Relaxed crystal structures

Sc2Mo3Si (P63/mmc), relaxed in PBE:
{"group": "P6_3/mmc", "cell": {"a": 5.256, "c": 8.772}, "sites": [["Sc", "4f", "1/3", "2/3", 0.0626], ["Mo", "6h", 0.8291, 0.6582, 0.25], ["Si", "2a", 0, 0, 0]]}

Sc2Mo3Zn (P63/mmc), relaxed in PBE:
{"group": "P6_3/mmc", "cell": {"a": 5.205, "c": 9.139}, "sites": [["Sc", "4f", "1/3", "2/3", 0.0659], ["Mo", "6h", 0.83, 0.66, 0.25], ["Zn", "2a", 0, 0, 0]]}

Sc2MgMo3 (P63/mmc), relaxed in PBE:
{"group": "P6_3/mmc", "cell": {"a": 5.25, "c": 9.461}, "sites": [["Sc", "4f", "1/3", "2/3", 0.0706], ["Mo", "6h", 0.8298, 0.6596, 0.25], ["Mg", "2a", 0, 0, 0]]}

Pa2Mo3Al (P63/mmc), relaxed in PBE:
{"group": "P6_3/mmc", "cell": {"a": 5.487, "c": 8.848}, "sites": [["Pa", "4f", "1/3", "2/3", 0.0731], ["Mo", "6h", 0.8293, 0.6586, 0.25], ["Al", "2a", 0, 0, 0]]}

Y2Mo3Al (P63/mmc), relaxed in PBE:
{"group": "P6_3/mmc", "cell": {"a": 5.38, "c": 9.475}, "sites": [["Y", "4f", "1/3", "2/3", 0.0657], ["Mo", "6h", 0.8301, 0.6602, 0.25], ["Al", "2a", 0, 0, 0]]}
